Relaxed structures from a DFT study of these cases:
- an O vacancy near the interface of amorphous Al2O3 on amorphous InGaZn4O7
- an O vacancy with added S near the interface of amorphous Al2O3 on amorphous InGaZn4O7

They can include metastable forms and reference structures, such as a clean host or a free molecule. Learned potentials proposed many of the starting structures, and made any amorphous part.

A periodic cell (Al52Ga11In11O154SZn44), relaxed in r2SCAN:
273
Lattice="11 0 0 0 11 0 0 0 25.5228" pbc="T T T"
Al 3.617 1.362 0.049
Zn 3.56 4.406 0.054
Zn 0.545 1.334 0.213
O 5.518 3.912 0.178
O 8.548 7.747 0.179
Al 10.676 4.583 0.357
Zn 2.233 6.98 0.395
Zn 5.079 8.64 0.389
Ga 6.643 0.504 0.518
Zn 10.504 7.908 0.455
O 6.995 9.732 0.592
In 7.547 5.808 0.67
O 3.2 8.85 0.802
Zn 8.612 2.316 1.435
O 2.976 5.603 1.449
O 5.999 7.192 1.436
O 3.943 1.881 1.706
O 10.41 1.554 1.838
O 6.868 1.371 2.125
O 7.745 3.991 2.078
O 10.838 4.472 2.146
O 0.853 7.604 2.095
In 7.733 8.441 2.128
In 5.685 3.193 2.281
Zn 4.447 6.516 2.39
Zn 1.334 5.703 2.588
O 8.707 6.604 2.583
Zn 2.339 8.894 2.639
Zn 10.704 10.89 2.808
Ga 3.029 0.946 3.042
O 9.518 9.36 2.954
O 1.654 10.675 3.027
Zn 0.322 2.778 3.165
O 4.859 4.874 3.328
Zn 10.453 7.669 3.542
O 3.766 7.896 3.627
In 8.929 4.821 3.66
O 6.923 9.56 3.657
Zn 6.306 0.599 3.833
O 2.147 2.43 3.794
O 4.395 10.968 3.785
O 5.454 2.491 4.387
O 1.928 5.452 4.448
Zn 5.215 8.97 4.428
Ga 8.628 9.992 4.607
O 10.185 3.354 4.704
In 3.408 3.84 4.667
O 10.266 0.138 4.797
Zn 5.72 5.762 4.837
O 0.888 8.343 4.851
O 9.932 6.278 5.088
Zn 2.575 7.286 5.083
Zn 1 10.288 5.239
O 7.645 0.415 5.345
O 7.54 5.015 5.282
Zn 4.306 0.586 5.649
O 6.34 7.383 5.59
In 0.363 4.813 5.76
O 8.9 8.615 5.797
Zn 9.425 1.567 5.883
Ga 8.103 6.844 5.981
O 2.453 0.259 6.12
O 4.637 4.656 6.087
In 6.454 3.24 6.162
O 4.988 9.772 6.192
O 1.836 3.578 6.641
In 10.711 7.939 6.635
O 3.277 7.687 6.829
Zn 6.613 10.787 6.892
O 5.406 1.462 7.026
Zn 1.539 1.643 6.995
O 8.202 2.459 7.104
Zn 5.375 8.154 7.222
Zn 2.917 9.609 7.311
O 0.84 9.472 7.403
O 10.721 1.461 7.542
O 0.575 6.158 7.45
O 8.718 6.91 7.806
Zn 4.7 5.12 7.958
O 6.266 4.041 8.183
Zn 2.327 6.779 8.21
O 6.673 9.57 8.388
Zn 9.732 2.84 8.487
Ga 2.003 3.824 8.502
Zn 0.045 10.797 8.546
Zn 4.255 1.176 8.555
O 5.604 6.771 8.554
O 2.583 2.099 8.847
Zn 7.001 2.346 8.769
O 3.845 10.296 8.893
Zn 7.282 5.561 8.982
Zn 10.25 5.695 8.951
O 3.141 5.106 9.108
O 8.847 4.407 9.31
In 8.14 8.456 9.307
O 0.447 3.954 9.431
O 9.544 10.004 9.573
O 5.714 1.339 9.915
O 2.64 7.646 9.892
O 8.594 1.948 9.983
Zn 5.696 10.259 10.072
Zn 4.86 7.361 10.182
O 1.14 10.95 10.166
O 10.641 7.024 10.301
O 7.585 6.866 10.569
Ga 8.653 0.28 10.715
In 2.823 9.674 10.652
In 2.092 1.7 10.912
Ga 8.476 3.554 11.072
O 6.651 3.866 11.106
Ga 1.285 7.193 11.068
O 7.337 10.117 11.174
Zn 3.503 5.008 11.257
O 4.752 8.948 11.271
Zn 10.8 9.834 11.282
Ga 5.455 2.45 11.369
Zn 0.422 4.403 11.376
O 3.733 3.122 11.485
Zn 9.194 6.93 11.734
O 3.35 0.326 11.834
O 9.602 4.832 11.846
O 4.882 6.226 11.797
O 1.289 8.781 11.984
O 9.887 0.347 12.056
O 1.776 5.707 12.079
O 0.754 2.661 12.166
Zn 6.69 5.646 12.175
O 9.51 8.686 12.579
O 8.488 2.428 12.774
O 5.692 1.374 12.954
Ga 10.236 1.879 13.043
Zn 4.779 7.867 12.96
Zn 7.798 9.54 12.976
Al 4.106 0.525 13.374
O 8.127 6.38 13.536
Zn 0.104 8.596 13.645
Zn 9.604 5.205 13.8
O 3.056 7.525 13.882
Ga 7.165 2.05 14.026
Zn 4.253 3.321 13.996
S 6.291 4.189 14.037
Al 2.012 6.082 14.054
O 6.417 8.397 14.08
Zn 1.569 2.674 14.171
O 0.238 6.69 14.196
O 3.259 1.7 14.29
O 2.676 4.43 14.268
O 4.253 9.993 14.328
O 0.226 1.208 14.384
O 10.512 3.708 14.409
O 7.265 10.758 14.547
O 1.283 9.623 14.828
Al 2.903 8.913 14.949
Al 7.615 7.324 14.955
Al 5.831 9.827 15.223
Al 0.388 10.982 15.55
O 7.856 1.892 15.792
O 9.091 7.814 15.858
Al 8.165 0.191 16.019
O 4.306 5.754 16.036
O 1.793 6.04 15.998
Al 0.149 6.754 16.023
O 9.73 10.409 15.963
Al 10.756 3.797 16.121
O 4.586 3.321 16.203
Al 2.946 4.466 16.168
Al 5.855 4.867 16.199
O 6.802 6.45 16.233
O 1.486 3.263 16.276
O 5.361 0.214 16.528
O 10.106 5.44 16.597
O 3.205 8.442 16.61
O 6.414 8.968 16.678
Al 9.745 8.969 16.997
O 0.908 0.546 17.052
Al 4.837 1.828 17.095
O 7.383 4.212 17.053
O 0.349 8.218 17.075
O 9.85 2.91 17.277
Al 3.495 6.527 17.434
Al 1.612 2.008 17.544
Al 7.962 2.567 17.528
Al 8.584 5.391 17.584
O 7.749 0.023 17.753
Al 6.432 7.501 17.787
Al 1.93 8.685 17.836
O 3.288 1.546 17.935
O 3.041 4.762 17.955
Al 6.08 10.285 17.971
O 6.168 2.345 18.209
O 5.045 6.555 18.428
O 7.793 6.638 18.578
O 2.429 7.241 18.655
O 9.488 9.447 18.69
O 2.212 10.066 18.854
O 1.096 2.941 18.951
O 8.778 1.925 19.113
Al 10.196 3.093 19.127
O 9.19 4.611 19.137
O 5.953 8.843 19.056
O 5.089 0.154 19.329
Al 8.942 0.162 19.261
Al 3.329 0.371 19.263
Al 2.502 4.197 19.506
Al 5.748 3.108 19.725
O 3.945 3.114 20.111
O 6.456 4.706 20.068
O 1.127 5.314 20.085
Al 5.192 5.944 20.082
Al 10.004 8.525 20.09
Al 8.177 5.651 20.175
O 0.728 8.429 20.176
O 10.676 0.272 20.279
Al 2.015 6.982 20.353
Al 1.185 10.163 20.44
O 9.335 7.016 20.492
O 3.57 5.593 20.646
Al 5.033 8.662 20.569
O 7.757 10.813 20.575
O 2.453 0.44 20.809
Al 6.106 0.356 20.866
O 10.523 3.045 20.967
O 3.308 8.355 20.997
O 5.912 2.079 21.156
O 5.856 7.178 21.187
Al 0.559 4.382 21.439
Al 10.741 1.444 21.69
O 9.526 9.208 21.672
O 5.3 9.998 21.667
Al 4.264 2.638 21.854
O 8.363 5.566 22.046
O 2.179 3.778 22.052
O 1.83 6.655 22.158
Al 9.028 7.311 22.215
Al 8.399 10.494 22.251
O 0.951 10.087 22.383
O 9.232 1.138 22.544
Al 3.281 5.346 22.518
Al 2.351 0.333 22.602
O 3.966 1.158 22.786
O 4.711 4.093 22.82
Al 2.974 8.082 22.768
O 6.835 0.331 23.017
O 1.067 1.63 22.951
O 10.779 4.829 22.982
O 7.626 7.961 23.012
Al 5.971 7.232 23.087
O 4.21 6.837 23.168
O 10.434 7.508 23.301
O 7.545 3.389 23.405
Al 8.949 4.59 23.354
Al 10.614 9.326 23.396
Al 5.069 10.575 23.398
O 3.258 9.856 23.505
Al 7.895 1.671 23.567
Al 0.817 6.368 23.678
Al 1.644 3.275 23.785
O 8.96 9.957 23.922
Al 6.033 4.229 24.005
O 2.275 5.101 24.101
O 5.747 8.874 24.107
O 6.534 5.892 24.21
O 1.939 7.875 24.247
Al 7.693 8.895 24.571
O 3.029 2.751 24.76
Al 2.118 9.579 25.03
O 5.045 0.421 25.098
O 0.396 3.166 25.121
O 9.065 4.731 25.139
O 0.294 9.548 25.111
O 8.013 1.488 25.292
O 0.334 6.151 25.442
O 2.172 0.334 25.511

A periodic cell (Al52Ga11In11O154SZn44, charge +1, net moment 1 μB), relaxed in r2SCAN:
273
Lattice="11 0 0 0 11 0 0 0 25.5228" pbc="T T T"
O 2.191 0.336 0.005
Al 3.634 1.367 0.043
Zn 3.584 4.406 0.052
Zn 0.56 1.337 0.195
O 5.539 3.918 0.173
O 8.564 7.752 0.18
Al 10.693 4.588 0.36
Zn 2.263 6.967 0.368
Zn 10.521 7.909 0.444
Zn 5.096 8.644 0.387
Ga 6.655 0.506 0.521
O 7.009 9.734 0.596
In 7.561 5.815 0.664
O 3.214 8.845 0.794
Zn 8.621 2.324 1.422
O 2.992 5.604 1.447
O 6.013 7.198 1.436
O 3.961 1.893 1.7
O 10.422 1.561 1.824
O 6.882 1.37 2.13
O 7.761 3.994 2.072
O 10.853 4.476 2.149
O 0.861 7.608 2.102
In 7.741 8.443 2.132
In 5.709 3.199 2.274
Zn 4.462 6.521 2.385
Zn 1.35 5.707 2.58
O 8.712 6.605 2.584
Zn 2.356 8.889 2.615
Zn 10.67 10.895 2.768
Ga 3.044 0.958 3.021
O 9.527 9.35 2.974
O 1.654 10.68 3.019
Zn 0.327 2.781 3.162
O 4.875 4.88 3.324
Zn 10.467 7.661 3.536
O 3.778 7.902 3.622
In 8.932 4.824 3.659
O 6.937 9.566 3.67
Zn 6.31 0.61 3.844
O 2.153 2.421 3.801
O 4.388 10.979 3.797
O 5.474 2.501 4.379
O 1.941 5.455 4.447
Zn 5.232 8.966 4.428
In 3.426 3.84 4.643
Ga 8.64 9.988 4.626
O 10.189 3.359 4.704
O 10.277 0.147 4.786
Zn 5.737 5.763 4.831
O 0.919 8.38 4.862
O 9.942 6.306 5.085
Zn 2.6 7.285 5.079
Zn 1.07 10.338 5.055
O 7.552 5.016 5.291
O 7.654 0.413 5.364
O 6.352 7.385 5.592
Zn 4.271 0.556 5.663
In 0.368 4.816 5.746
Zn 9.419 1.56 5.889
O 8.909 8.631 5.855
Ga 8.116 6.846 5.987
O 4.643 4.654 6.08
O 2.412 0.211 6.153
In 6.446 3.244 6.165
O 4.977 9.759 6.194
O 1.816 3.551 6.642
In 10.754 7.967 6.615
O 3.291 7.654 6.835
Zn 6.6 10.772 6.886
O 5.388 1.455 7.015
Zn 1.503 1.625 6.989
O 8.204 2.474 7.114
Zn 5.364 8.134 7.217
Zn 2.892 9.575 7.336
O 0.554 6.143 7.442
O 10.698 1.418 7.567
O 0.899 9.302 7.643
O 8.654 6.859 7.831
Zn 4.679 5.132 7.943
O 6.234 4.03 8.212
Zn 2.276 6.817 8.217
O 6.654 9.559 8.387
Zn 4.235 1.179 8.541
Zn 9.728 2.824 8.514
Ga 1.972 3.817 8.49
Zn 0.038 10.75 8.549
O 5.584 6.766 8.573
Zn 7.005 2.332 8.745
O 2.576 2.107 8.88
Zn 10.214 5.685 8.918
O 3.831 10.301 8.911
Zn 7.271 5.562 8.954
O 3.113 5.101 9.098
O 8.818 4.393 9.345
In 8.12 8.438 9.295
O 0.416 3.937 9.426
O 9.512 9.993 9.59
O 5.707 1.348 9.894
O 2.645 7.626 9.919
O 8.568 1.949 10.017
Zn 5.659 10.245 10.052
Zn 4.862 7.375 10.199
O 1.096 10.953 10.197
O 10.615 7.009 10.274
O 7.555 6.86 10.588
Ga 8.608 0.265 10.708
In 2.787 9.673 10.657
In 2.049 1.693 10.914
Ga 8.463 3.56 11.095
Zn 3.471 5.067 11.139
Ga 1.248 7.195 11.051
O 6.641 3.877 11.24
O 7.286 10.114 11.168
O 4.718 8.951 11.29
Zn 10.757 9.835 11.289
Ga 5.471 2.421 11.356
Zn 0.402 4.397 11.371
O 3.758 3.167 11.534
Zn 9.19 6.894 11.702
O 3.317 0.338 11.837
O 4.861 6.216 11.826
O 9.59 4.845 11.867
O 1.235 8.777 11.977
O 9.791 0.301 12.106
O 1.754 5.707 12.053
O 0.711 2.648 12.162
Zn 6.671 5.682 12.173
O 9.449 8.611 12.61
O 8.464 2.456 12.832
O 5.675 1.332 12.921
Ga 10.203 1.853 13.048
Zn 4.752 7.88 12.97
Zn 7.769 9.54 12.954
Al 4.079 0.529 13.38
Zn 4.065 3.394 13.578
O 7.999 6.243 13.585
Zn 0.068 8.596 13.647
Zn 9.592 5.186 13.815
O 3.024 7.541 13.866
Ga 7.151 1.904 14.043
Al 1.972 6.101 14.02
O 6.42 8.422 14.079
Zn 1.524 2.644 14.216
S 6.137 4.041 14.159
O 2.631 4.455 14.244
O 0.199 6.68 14.177
O 3.265 1.754 14.264
O 4.236 10.004 14.346
O 0.203 1.174 14.373
O 10.53 3.704 14.426
O 7.255 10.815 14.54
O 1.258 9.609 14.829
Al 7.594 7.323 14.957
Al 2.882 8.913 14.955
Al 5.825 9.844 15.23
Al 0.366 10.965 15.559
O 7.869 1.892 15.824
O 9.099 7.794 15.831
O 4.29 5.777 15.996
O 1.775 6.051 15.971
Al 0.135 6.768 16.009
O 9.711 10.393 15.976
Al 8.156 0.188 16.06
Al 10.774 3.815 16.136
Al 2.938 4.499 16.109
O 4.672 3.371 16.228
O 6.763 6.489 16.234
O 1.505 3.267 16.264
Al 5.845 4.93 16.299
O 5.382 0.224 16.528
O 10.123 5.449 16.612
O 3.199 8.436 16.611
O 6.463 8.997 16.673
O 0.917 0.558 17.037
Al 9.73 8.947 17.004
Al 4.882 1.835 17.103
O 7.405 4.247 17.065
O 0.344 8.216 17.078
O 9.866 2.936 17.29
Al 3.507 6.544 17.411
Al 1.636 2.01 17.532
Al 7.985 2.59 17.539
Al 8.631 5.386 17.624
O 7.75 0.025 17.786
Al 6.45 7.514 17.789
O 3.318 1.558 17.912
O 3.06 4.752 17.911
Al 1.925 8.68 17.852
Al 6.089 10.293 17.988
O 6.197 2.364 18.22
O 5.08 6.502 18.387
O 7.821 6.653 18.571
O 2.454 7.231 18.651
O 9.487 9.441 18.692
O 2.232 10.078 18.841
O 1.123 2.942 18.938
O 5.914 8.83 19.035
O 8.8 1.928 19.116
Al 10.221 3.089 19.139
O 9.213 4.612 19.166
O 5.109 0.17 19.333
Al 8.954 0.164 19.273
Al 3.348 0.386 19.257
Al 2.525 4.198 19.482
Al 5.772 3.116 19.742
O 3.964 3.124 20.096
O 6.482 4.715 20.074
O 1.154 5.306 20.074
Al 5.212 5.949 20.074
O 0.748 8.434 20.145
Al 10.02 8.528 20.091
Al 8.193 5.657 20.196
O 10.689 0.271 20.275
Al 2.036 6.977 20.35
Al 1.202 10.168 20.432
O 9.35 7.021 20.499
O 3.588 5.602 20.632
Al 5.03 8.67 20.574
O 7.764 10.807 20.579
O 2.465 0.452 20.8
Al 6.121 0.368 20.89
O 10.559 3.038 20.967
O 3.307 8.363 20.992
O 5.919 2.091 21.168
O 5.868 7.189 21.174
Al 0.593 4.378 21.436
Al 10.758 1.438 21.694
O 9.55 9.213 21.674
O 5.301 10.003 21.667
Al 4.255 2.654 21.854
O 2.214 3.771 22.053
O 8.38 5.574 22.058
O 1.841 6.652 22.151
Al 9.044 7.318 22.221
Al 8.412 10.491 22.254
O 0.969 10.088 22.372
O 9.244 1.138 22.54
Al 3.303 5.355 22.515
Al 2.367 0.337 22.596
O 3.977 1.166 22.783
O 4.729 4.107 22.813
Al 2.98 8.091 22.764
O 6.843 0.336 23.005
O 1.082 1.629 22.958
O 10.805 4.826 22.976
O 7.637 7.975 23.005
Al 5.984 7.243 23.084
O 4.223 6.851 23.157
O 10.449 7.511 23.306
O 7.565 3.394 23.402
Al 8.973 4.589 23.355
Al 10.629 9.332 23.394
Al 5.079 10.579 23.401
O 3.269 9.864 23.505
Al 7.905 1.675 23.561
Al 0.831 6.368 23.674
Al 1.661 3.281 23.787
O 8.974 9.962 23.924
Al 6.053 4.238 23.998
O 2.296 5.109 24.098
O 5.761 8.882 24.106
O 6.544 5.903 24.208
O 1.947 7.881 24.239
Al 7.708 8.9 24.573
O 3.046 2.756 24.757
Al 2.132 9.585 25.029
O 5.06 0.423 25.097
O 0.414 3.173 25.121
O 9.084 4.737 25.139
O 0.309 9.558 25.109
O 8.021 1.489 25.287
O 0.355 6.154 25.442

A periodic cell (Al52Ga11In11O154SZn44, charge +4), relaxed in r2SCAN:
273
Lattice="11 0 0 0 11 0 0 0 25.5228" pbc="T T T"
Zn 3.618 4.413 0.04
O 2.218 0.328 0.078
Al 3.654 1.363 0.068
Zn 0.579 1.328 0.19
O 5.576 3.944 0.168
O 8.58 7.75 0.187
Al 10.716 4.585 0.374
Zn 2.306 6.961 0.366
Zn 10.549 7.905 0.378
Zn 5.127 8.655 0.396
Ga 6.686 0.514 0.506
In 7.564 5.82 0.631
O 7.033 9.741 0.609
O 3.248 8.836 0.807
Zn 8.65 2.34 1.397
O 3.024 5.599 1.458
O 6.057 7.21 1.47
O 3.994 1.891 1.731
O 10.442 1.569 1.837
O 6.915 1.385 2.118
O 7.78 4.023 2.059
O 0.899 7.619 2.086
In 7.781 8.47 2.131
In 5.737 3.204 2.246
O 10.86 4.49 2.175
Zn 4.496 6.51 2.374
Zn 1.371 5.723 2.567
O 8.77 6.663 2.643
Zn 2.384 8.889 2.615
Zn 10.726 10.91 2.774
Ga 3.06 0.957 3.035
O 9.558 9.388 3.004
O 1.688 10.673 3.076
Zn 0.334 2.784 3.166
O 4.889 4.856 3.337
Zn 10.483 7.654 3.472
In 8.954 4.833 3.635
O 3.828 7.897 3.631
O 6.983 9.628 3.696
Zn 6.355 0.611 3.815
O 2.16 2.415 3.827
O 4.423 10.977 3.822
O 5.535 2.451 4.378
Zn 5.278 8.957 4.404
O 1.946 5.484 4.459
In 3.402 3.872 4.62
Ga 8.703 10.005 4.641
O 10.182 3.356 4.727
O 10.315 0.178 4.817
Zn 5.733 5.778 4.825
O 0.952 8.373 4.819
O 9.942 6.325 5.109
Zn 2.63 7.311 5.068
Zn 1.101 10.334 5.121
O 7.55 5.028 5.268
O 7.724 0.459 5.39
O 6.341 7.397 5.604
Zn 4.339 0.587 5.662
In 0.365 4.833 5.743
Zn 9.436 1.588 5.893
Ga 8.126 6.855 5.943
O 8.898 8.664 5.901
In 6.459 3.26 6.119
O 4.655 4.621 6.071
O 2.488 0.265 6.169
O 5.074 9.78 6.178
In 10.778 7.959 6.545
O 1.814 3.586 6.646
O 3.329 7.755 6.842
Zn 1.496 1.664 6.925
Zn 6.665 10.773 6.891
O 5.436 1.449 7.056
O 8.197 2.49 7.124
Zn 5.359 8.18 7.244
O 0.574 6.183 7.44
O 0.822 9.479 7.435
Zn 2.817 9.63 7.387
O 10.684 1.51 7.541
O 8.643 6.813 7.787
Zn 4.658 5.088 7.931
O 6.249 4.028 8.204
Zn 2.335 6.81 8.184
O 6.657 9.488 8.368
Zn 4.185 1.194 8.531
Ga 1.931 3.827 8.496
O 5.57 6.729 8.507
Zn 0.013 10.827 8.519
Zn 9.7 2.878 8.553
Zn 6.953 2.293 8.71
O 2.532 2.119 8.888
Zn 7.271 5.591 8.859
Zn 10.191 5.712 8.885
O 3.846 10.298 8.922
O 3.097 5.112 9.073
In 8.295 8.448 9.191
O 0.352 4 9.398
O 8.75 4.446 9.383
O 9.489 10.107 9.563
O 2.378 7.693 9.846
O 5.661 1.363 9.877
O 8.496 2.005 10.018
Zn 5.645 10.225 10.017
O 1.105 10.936 10.143
O 10.356 7.126 10.216
Zn 5.427 7.318 10.339
O 7.44 6.994 10.47
Ga 8.553 0.322 10.713
In 2.787 9.599 10.665
In 2.017 1.668 10.921
Ga 1.017 7.257 10.973
Ga 8.361 3.581 11.133
Zn 3.406 5.177 11.074
O 4.738 8.877 11.239
O 7.225 10.181 11.155
Zn 10.761 9.966 11.301
Ga 5.403 2.374 11.376
O 6.548 3.856 11.439
Zn 0.338 4.381 11.368
O 3.699 3.198 11.477
Zn 8.979 6.898 11.72
O 3.245 0.28 11.863
O 9.519 4.863 11.857
O 4.856 6.179 11.896
O 1.645 5.771 11.956
O 1.123 8.794 11.976
O 9.74 0.366 12.099
O 0.67 2.647 12.152
Zn 6.501 5.484 12.532
O 9.323 8.604 12.635
O 5.628 1.238 12.876
O 8.364 2.458 12.869
Zn 7.682 9.572 12.929
Zn 4.698 7.898 12.98
Ga 10.133 1.92 13.106
Al 4.036 0.501 13.395
Zn 3.887 3.441 13.434
O 7.91 6.171 13.627
Zn 10.963 8.621 13.63
Zn 9.574 5.181 13.802
O 2.962 7.55 13.816
Al 1.855 6.148 13.89
Ga 7.111 1.758 14.058
O 0.082 6.661 14.091
O 6.395 8.425 14.082
Zn 1.49 2.561 14.217
O 2.494 4.495 14.178
O 0.182 1.103 14.325
O 3.26 1.772 14.27
O 10.412 3.608 14.386
O 4.202 9.98 14.373
S 5.819 3.653 14.579
O 7.234 10.819 14.551
O 1.195 9.55 14.848
Al 7.605 7.345 14.948
Al 2.832 8.878 14.964
Al 5.811 9.819 15.248
Al 0.331 10.937 15.562
O 9.165 7.761 15.806
O 7.855 1.862 15.875
O 1.675 6.147 15.877
Al 0.006 6.821 15.944
Al 2.675 4.663 16.037
O 4.242 5.671 15.953
O 9.68 10.377 16.014
Al 8.117 0.158 16.127
O 5.103 3.299 16.074
Al 10.688 3.768 16.092
O 1.438 3.29 16.206
O 6.724 6.562 16.209
O 5.392 0.172 16.54
O 10.105 5.416 16.547
O 3.204 8.372 16.606
Al 5.825 5.111 16.656
O 6.617 9.037 16.672
O 0.94 0.593 16.987
Al 9.727 8.935 17.043
Al 4.969 1.78 17.119
O 7.419 4.298 17.141
O 0.333 8.192 17.113
O 9.842 2.936 17.313
Al 3.535 6.555 17.377
Al 1.664 2.037 17.487
Al 7.987 2.594 17.572
Al 8.716 5.362 17.677
O 3.015 4.745 17.82
Al 6.53 7.536 17.779
O 7.73 0.052 17.857
O 3.366 1.607 17.85
Al 1.919 8.644 17.897
Al 6.101 10.274 18.026
O 6.198 2.394 18.245
O 5.219 6.266 18.242
O 7.894 6.676 18.548
O 2.575 7.227 18.675
O 9.465 9.441 18.712
O 2.264 10.103 18.794
O 1.151 2.94 18.902
O 5.78 8.749 18.961
Al 3.367 0.418 19.229
O 8.802 1.946 19.159
Al 10.252 3.072 19.16
O 9.292 4.626 19.207
O 5.129 0.165 19.335
Al 8.957 0.175 19.311
Al 2.538 4.194 19.425
Al 5.802 3.119 19.788
O 3.983 3.151 20.064
O 6.549 4.712 20.096
O 1.207 5.292 20.072
Al 5.272 5.931 20.066
O 0.787 8.439 20.058
Al 10.051 8.533 20.094
Al 8.254 5.651 20.236
O 10.705 0.269 20.262
Al 2.086 6.963 20.36
Al 1.233 10.178 20.404
O 9.381 7.03 20.514
O 3.639 5.628 20.608
Al 4.999 8.676 20.58
O 7.759 10.778 20.595
O 2.483 0.476 20.772
Al 6.131 0.376 20.939
O 10.625 3.022 20.969
O 3.289 8.384 21.002
O 5.889 7.207 21.134
O 5.903 2.095 21.195
Al 0.658 4.359 21.442
Al 10.785 1.421 21.703
O 9.599 9.216 21.684
O 5.298 9.997 21.672
Al 4.204 2.681 21.857
O 2.287 3.741 22.062
O 8.43 5.579 22.083
O 1.866 6.639 22.151
Al 9.079 7.324 22.238
O 1.006 10.078 22.336
Al 8.428 10.472 22.262
O 9.258 1.126 22.526
Al 3.348 5.368 22.517
Al 2.389 0.334 22.578
O 3.983 1.17 22.78
O 4.759 4.125 22.802
Al 2.987 8.108 22.774
O 6.851 0.337 22.997
O 1.103 1.617 22.976
O 10.862 4.801 22.983
O 7.658 7.996 22.987
O 4.249 6.878 23.136
Al 6.007 7.264 23.075
O 10.48 7.51 23.327
O 7.601 3.4 23.395
Al 9.026 4.573 23.362
Al 10.661 9.342 23.379
Al 5.086 10.587 23.412
Al 7.924 1.677 23.545
O 3.281 9.875 23.524
Al 0.864 6.357 23.68
Al 1.688 3.274 23.805
O 8.997 9.96 23.93
Al 6.087 4.246 23.977
O 2.337 5.11 24.099
O 5.789 8.891 24.116
O 6.559 5.92 24.196
O 1.97 7.88 24.249
Al 7.726 8.905 24.573
O 3.075 2.751 24.776
Al 2.161 9.592 25.048
O 5.08 0.428 25.107
O 0.444 3.171 25.143
O 9.113 4.74 25.145
O 0.338 9.575 25.093
O 8.047 1.494 25.273
O 0.392 6.144 25.453
